Relaxed structures: R-3m RbHoO2(10-14) on C2/c LaNbO4(22-1)

2 cells of RbHoO2(10-14) on 1 of LaNbO4(22-1), with [1-210] along [1-10]; the film is strained by +4.3% and −1.9% in the plane and −0.8% along its normal. The learned potential PET-MAD placed the film on the substrate, for up to three pairs of terminations. DFT then relaxed up to 6 Å on each side of the interface, with the rest of the substrate held and the rest of the film rigid, and the same atoms of each slab alone.

The interface (16 Ho, 12 La, 12 Nb, 80 O and 16 Rb atoms), relaxed in r2SCAN+rVV10:
136
Lattice="6.8024 0 0 -0.2877 7.8739 0 0 0 51.84" pbc="T T F"
O 1.873 7.774 6.754
O 0.297 2.491 7.667
O 4.849 0.397 7.836
O 4.539 3.755 7.988
Nb 5.467 2.11 8.362
La 2.167 3.86 8.448
Nb 2.239 7.867 8.447
La 5.449 6.08 8.483
O 3.094 6.147 8.845
O 2.919 1.815 9.123
O 0.496 7.464 9.146
O 0.176 4.456 9.746
O 5.694 1.825 10.188
O 5.033 6.434 10.73
O 2.733 4.317 10.777
O 2.504 7.765 11.11
La 0.306 0.206 11.443
Nb 3.298 6.074 11.355
La 3.699 2.14 11.542
Nb 0.369 4.144 11.578
O 1.194 2.456 11.959
O 5.445 3.862 12.18
O 0.948 5.864 12.16
O 5.133 0.619 12.873
O 3.536 5.842 13.172
O 0.923 0.578 13.88
O 3.213 2.645 13.863
O 0.655 4.026 14.104
Nb 1.478 2.327 14.431
La 4.968 4.301 14.533
La 1.587 6.273 14.592
Nb 5.365 0.374 14.695
O 5.901 6.549 15.022
O 5.92 2.123 15.246
O 3.631 0.056 15.263
O 3.02 4.733 15.954
O 1.71 2.082 16.252
O 1.099 6.758 16.943
O 5.612 4.692 16.96
O 5.631 0.266 17.184
Nb 6.166 6.441 17.511
La 3.142 0.541 17.614
La 6.564 2.513 17.672
Nb 3.252 4.487 17.775
O 4.075 2.789 18.102
O 1.517 4.17 18.343
O 3.806 6.236 18.326
O 1.194 0.972 19.034
O 6.399 6.195 19.333
O 3.83 0.956 20.049
O 6.098 2.975 20.044
O 3.533 4.353 20.299
Nb 4.378 2.666 20.661
La 1.027 4.649 20.68
La 4.459 6.645 20.753
Nb 1.356 0.741 20.867
O 1.942 6.924 21.154
O 6.445 0.419 21.446
O 1.984 2.469 21.402
O 5.795 4.987 22.117
O 4.622 2.386 22.5
O 1.615 5.033 23.078
O 3.975 7.224 23.08
O 1.54 0.625 23.288
Nb 2.196 6.833 23.523
La 2.584 2.889 23.795
Nb 6.055 4.721 23.933
La 6.041 0.854 24.013
O 0.272 3.189 24.512
O 6.406 6.404 24.615
O 4.471 4.176 24.767
O 2.422 6.737 25.255
O 2.636 1.935 25.91
O 5.928 1.382 26.398
Rb 4.375 6.479 26.777
Ho 0.859 2.882 26.911
Ho 4.308 2.987 26.897
Rb 0.759 6.621 27.074
O 2.535 4.323 27.34
O 6.05 4.321 27.302
O 0.892 2.738 29.185
O 4.295 2.795 29.168
Rb 6.098 0.397 29.406
Rb 2.769 0.318 29.459
Ho 2.58 4.317 29.512
Ho 5.988 4.323 29.531
O 0.869 5.828 29.789
O 4.28 5.831 29.759
O 2.583 4.406 31.798
O 5.984 4.406 31.798
Rb 1.003 2.02 32.036
Rb 4.404 2.02 32.036
Ho 0.859 5.954 32.033
Ho 4.261 5.954 32.033
O 2.537 7.502 32.272
O 5.938 7.502 32.272
O 0.823 6.025 34.321
O 4.224 6.025 34.321
Rb 2.644 3.638 34.559
Rb 6.046 3.638 34.559
Ho 2.501 7.572 34.556
Ho 5.902 7.572 34.556
O 1.065 1.246 34.795
O 4.466 1.246 34.795
O 2.465 7.643 36.843
O 5.866 7.643 36.843
Ho 1.029 1.317 37.079
Ho 4.43 1.317 37.079
Rb 0.885 5.257 37.081
Rb 4.286 5.257 37.081
O 2.706 2.865 37.318
O 6.107 2.865 37.318
O 0.993 1.388 39.366
O 4.394 1.388 39.366
Ho 2.67 2.936 39.601
Ho 6.071 2.936 39.601
Rb 2.526 6.876 39.604
Rb 5.927 6.876 39.604
O 0.946 4.484 39.84
O 4.348 4.484 39.84
O 2.665 3.054 41.92
O 6.066 3.054 41.92
Rb 1.074 0.734 42.165
Rb 4.476 0.734 42.165
Ho 0.952 4.556 42.167
Ho 4.353 4.556 42.167
O 2.645 6.116 42.346
O 6.046 6.116 42.346
O 0.948 4.751 44.447
O 4.349 4.751 44.447
Ho 2.636 6.341 44.53
Ho 6.037 6.341 44.53
O 0.935 7.756 44.766
O 4.337 7.756 44.766
Rb 2.744 2.392 45.02
Rb 6.145 2.392 45.02

The strained slab of R-3m RbHoO2(10-14) alone (16 Ho, 32 O and 16 Rb atoms), relaxed in r2SCAN+rVV10:
64
Lattice="6.8024 0 0 -0.2877 7.8739 0 0 0 32" pbc="T T F"
Rb 0.825 6.529 6.902
Rb 4.226 6.528 6.895
O 2.608 1.206 7.122
O 6.009 1.206 7.122
Ho 0.908 2.603 7.36
Ho 4.31 2.603 7.36
O 2.597 4.175 7.428
O 5.998 4.175 7.428
O 0.902 2.824 9.505
O 4.303 2.824 9.505
Rb 2.776 0.322 9.699
Rb 6.176 0.324 9.7
Ho 2.594 4.374 9.69
Ho 5.995 4.374 9.69
O 0.882 5.863 9.917
O 4.283 5.863 9.917
O 2.597 4.435 11.98
O 5.998 4.435 11.98
Rb 1.017 2.049 12.218
Rb 4.418 2.049 12.218
Ho 0.873 5.983 12.216
Ho 4.274 5.983 12.216
O 2.55 7.53 12.454
O 5.952 7.53 12.454
O 0.837 6.054 14.503
O 4.238 6.054 14.503
Rb 2.658 3.667 14.741
Rb 6.059 3.667 14.741
Ho 2.514 7.601 14.738
Ho 5.916 7.601 14.738
O 1.078 1.275 14.977
O 4.48 1.275 14.977
O 2.478 7.672 17.025
O 5.88 7.672 17.025
Ho 1.042 1.346 17.261
Ho 4.444 1.346 17.261
Rb 0.898 5.286 17.264
Rb 4.3 5.286 17.264
O 2.72 2.894 17.5
O 6.121 2.894 17.5
O 1.006 1.417 19.548
O 4.407 1.417 19.548
Ho 2.684 2.965 19.784
Ho 6.085 2.965 19.784
Rb 2.54 6.904 19.786
Rb 5.941 6.904 19.786
O 0.96 4.512 20.022
O 4.361 4.512 20.022
O 2.679 3.083 22.103
O 6.08 3.083 22.103
Rb 1.088 0.763 22.347
Rb 4.489 0.763 22.347
Ho 0.966 4.585 22.349
Ho 4.367 4.585 22.349
O 2.658 6.145 22.528
O 6.059 6.145 22.528
O 0.962 4.78 24.629
O 4.363 4.78 24.629
Ho 2.65 6.37 24.712
Ho 6.051 6.37 24.712
O 0.949 7.785 24.948
O 4.35 7.785 24.948
Rb 2.758 2.421 25.202
Rb 6.159 2.421 25.202
